Relaxed structures: F-43m GaAs(110) on Fdd2 Ba3P4(010)

4 cells of GaAs(110) on 2 of Ba3P4(010), with [1-10] along [101]; the film is strained by +4.1% and −2.5% in the plane and −0.3% along its normal. The learned potential PET-MAD placed the film on the substrate, for up to three pairs of terminations. DFT then relaxed up to 6 Å on each side of the interface, with the rest of the substrate held and the rest of the film rigid, and the same atoms of each slab alone.

The interface (48 As, 30 Ba, 48 Ga and 40 P atoms), relaxed in r2SCAN+rVV10:
166
Lattice="3.0919 7.4118 0 -9.2758 7.4118 0 0 0 60.48" pbc="T T F"
Ba -4.43 3.88 7.52
Ba -7.522 11.292 7.52
P -1.358 5.068 7.588
P -4.45 12.479 7.588
P -6.222 6.246 8.918
P -0.038 6.246 8.918
P -6.206 8.542 8.863
P -0.022 8.542 8.863
Ba -3.05 7.273 9.149
Ba -6.142 14.685 9.149
P -7.563 9.699 10.262
P -1.379 9.699 10.262
Ba -1.422 3.569 10.463
Ba -4.514 10.981 10.463
Ba -6.131 7.348 12.015
Ba 0.053 7.348 12.015
P -2.956 5.961 12.121
P -6.048 13.373 12.121
Ba -4.635 3.706 13.526
P -1.584 4.859 13.47
Ba -7.727 11.118 13.526
P -4.676 12.271 13.47
P -1.584 2.552 13.582
P -4.676 9.964 13.582
P -6.054 8.847 14.919
P 0.13 8.847 14.919
Ba -9.222 7.49 15.004
Ba -3.039 7.49 15.004
Ba -1.493 3.784 16.603
Ba -4.585 11.195 16.603
P -4.508 5.141 16.687
P 1.676 5.141 16.687
P -3.13 6.258 18.024
P -6.222 13.67 18.024
P -0.038 1.154 18.137
Ba -6.181 7.412 18.08
Ba 0.003 7.412 18.08
P -3.13 8.565 18.137
P -1.416 2.271 19.473
P -4.508 9.683 19.473
Ba -7.677 11.04 19.558
Ba -1.493 11.04 19.558
P -6.054 5.977 21.242
P 0.13 5.977 21.242
Ba -3.039 7.334 21.157
Ba -6.13 14.746 21.157
Ba -1.543 3.706 22.635
P -4.676 4.859 22.578
P 1.508 4.859 22.578
Ba -4.635 11.118 22.635
P -7.768 9.964 22.691
P -1.584 9.964 22.691
P 0.128 1.45 24.042
P -2.965 8.848 24.029
Ba -6.098 7.484 24.094
Ba 0.024 7.479 24.141
Ba -4.536 3.857 25.645
Ba -7.637 11.223 25.724
P -4.501 12.495 25.841
P -1.391 5.193 25.903
P -6.155 6.252 27.113
Ba -9.191 7.498 27.129
P -6.084 8.508 27.116
P 0.019 6.306 27.247
P 0.083 8.611 27.161
Ba -3.03 7.487 27.452
P -1.119 9.905 28.438
P -7.283 9.614 28.587
Ba -1.319 3.643 28.685
Ba -4.36 11.283 28.842
As -4.645 5.344 30.628
As 2.426 7.516 30.596
Ga -7.825 8.887 30.805
As -3.214 8.988 30.831
Ga -1.112 10.293 30.834
As 0.796 3.842 30.999
Ga -2.818 6.715 31.4
Ga -6.638 12.697 31.413
Ga 1.12 7.721 32.746
As -2.646 2.628 32.774
Ga -5.826 5.853 32.765
As -6.519 8.191 32.794
As -4.846 11.901 32.832
As -1.024 6.353 32.938
Ga -4.439 9.466 32.877
Ga -0.548 3.978 32.966
As -4.539 5.427 34.829
As 2.394 7.257 34.817
Ga -7.853 8.57 34.822
Ga -0.886 10.467 34.818
Ga -6.299 12.31 34.845
As 0.874 3.524 34.889
Ga -2.459 6.807 34.888
As -3.016 9.161 34.855
As -2.615 2.631 36.837
Ga -0.508 3.98 36.836
Ga -5.919 5.833 36.836
As -1.069 6.337 36.837
Ga 1.038 7.686 36.836
As -6.48 8.19 36.837
Ga -4.373 9.539 36.836
As -4.934 11.896 36.837
As 0.863 3.557 38.828
As -4.548 5.41 38.828
Ga -2.44 6.76 38.827
As 2.409 7.263 38.828
Ga -7.851 8.612 38.827
As -3.002 9.116 38.828
Ga -0.894 10.465 38.827
Ga -6.305 12.318 38.827
As -2.615 2.631 40.818
Ga -0.508 3.98 40.818
Ga -5.919 5.833 40.818
As -1.069 6.337 40.818
Ga 1.038 7.686 40.818
As -6.48 8.19 40.818
Ga -4.373 9.539 40.818
As -4.934 11.896 40.818
As 0.863 3.557 42.809
As -4.548 5.41 42.809
Ga -2.44 6.76 42.809
As 2.409 7.263 42.809
Ga -7.851 8.612 42.809
As -3.002 9.116 42.809
Ga -0.894 10.465 42.809
Ga -6.305 12.318 42.809
As -2.615 2.631 44.8
Ga -0.508 3.98 44.8
Ga -5.919 5.833 44.8
As -1.069 6.337 44.8
Ga 1.038 7.686 44.8
As -6.48 8.19 44.8
Ga -4.373 9.539 44.8
As -4.934 11.896 44.8
As 0.863 3.557 46.791
As -4.548 5.41 46.791
Ga -2.44 6.76 46.791
As 2.409 7.263 46.791
Ga -7.851 8.612 46.791
As -3.002 9.116 46.791
Ga -0.894 10.465 46.791
Ga -6.305 12.318 46.791
As -2.638 2.642 48.794
Ga -0.521 3.986 48.766
Ga -5.932 5.839 48.766
As -1.092 6.348 48.794
Ga 1.024 7.692 48.766
As -6.503 8.2 48.794
Ga -4.386 9.545 48.766
As -4.957 11.906 48.794
As 0.874 3.565 50.758
As -4.537 5.418 50.758
As 2.42 7.271 50.758
As -2.991 9.124 50.758
Ga -2.424 6.768 50.852
Ga -7.835 8.621 50.852
Ga -0.878 10.474 50.852
Ga -6.289 12.327 50.852
Ga -0.896 4.124 52.318
Ga -6.307 5.977 52.318
Ga 0.65 7.83 52.318
Ga -4.761 9.683 52.318
As -2.774 2.715 52.991
As -1.228 6.421 52.991
As -6.639 8.274 52.991
As -5.093 11.98 52.991

The strained slab of F-43m GaAs(110) alone (48 As and 48 Ga atoms), relaxed in r2SCAN+rVV10:
96
Lattice="3.0919 7.4118 0 -9.2758 7.4118 0 0 0 35.84" pbc="T T F"
As 0.715 3.638 6.743
As -4.696 5.491 6.743
As 2.261 7.344 6.742
As -3.15 9.197 6.744
Ga -2.821 6.905 7.419
Ga -8.231 8.758 7.418
Ga -1.274 10.611 7.418
Ga -6.685 12.464 7.418
Ga -0.487 3.977 8.879
Ga -5.898 5.83 8.88
Ga 1.059 7.682 8.879
Ga -4.352 9.536 8.88
As -2.599 2.635 8.972
As -1.053 6.34 8.973
As -6.464 8.194 8.972
As -4.918 11.9 8.972
As 0.848 3.565 10.932
As -4.563 5.418 10.932
As 2.393 7.271 10.932
As -3.017 9.124 10.932
Ga -2.449 6.759 10.97
Ga -7.86 8.611 10.97
Ga -0.902 10.465 10.97
Ga -6.313 12.317 10.97
As -2.611 2.63 12.943
Ga -0.503 3.979 12.943
Ga -5.914 5.832 12.943
As -1.065 6.335 12.943
Ga 1.043 7.685 12.943
As -6.476 8.188 12.943
Ga -4.368 9.538 12.943
As -4.93 11.894 12.943
As 0.868 3.556 14.934
As -4.543 5.409 14.934
Ga -2.436 6.758 14.934
As 2.414 7.262 14.934
Ga -7.847 8.611 14.934
As -2.997 9.115 14.934
Ga -0.89 10.464 14.934
Ga -6.301 12.317 14.934
As -2.611 2.63 16.925
Ga -0.503 3.979 16.925
Ga -5.914 5.832 16.925
As -1.065 6.335 16.925
Ga 1.043 7.685 16.925
As -6.476 8.188 16.925
Ga -4.368 9.538 16.925
As -4.93 11.894 16.925
As 0.868 3.556 18.916
As -4.543 5.409 18.916
Ga -2.436 6.758 18.916
As 2.414 7.262 18.916
Ga -7.847 8.611 18.916
As -2.997 9.115 18.916
Ga -0.89 10.464 18.916
Ga -6.301 12.317 18.916
As -2.611 2.63 20.907
Ga -0.503 3.979 20.906
Ga -5.914 5.832 20.906
As -1.065 6.335 20.907
Ga 1.043 7.685 20.906
As -6.476 8.188 20.907
Ga -4.368 9.538 20.906
As -4.93 11.894 20.907
As 0.868 3.556 22.898
As -4.543 5.409 22.898
Ga -2.436 6.758 22.897
As 2.414 7.262 22.898
Ga -7.847 8.611 22.897
As -2.997 9.115 22.898
Ga -0.89 10.464 22.897
Ga -6.301 12.317 22.897
As -2.633 2.64 24.901
Ga -0.517 3.985 24.872
Ga -5.928 5.838 24.872
As -1.087 6.346 24.901
Ga 1.029 7.691 24.872
As -6.498 8.199 24.901
Ga -4.382 9.543 24.872
As -4.952 11.905 24.901
As 0.878 3.564 26.864
As -4.533 5.416 26.864
As 2.424 7.269 26.864
As -2.987 9.122 26.864
Ga -2.42 6.767 26.958
Ga -7.831 8.62 26.958
Ga -0.874 10.473 26.958
Ga -6.285 12.326 26.958
Ga -0.892 4.123 28.425
Ga -6.303 5.976 28.425
Ga 0.654 7.829 28.425
Ga -4.756 9.682 28.425
As -2.77 2.714 29.098
As -1.224 6.42 29.098
As -6.635 8.273 29.098
As -5.089 11.979 29.098
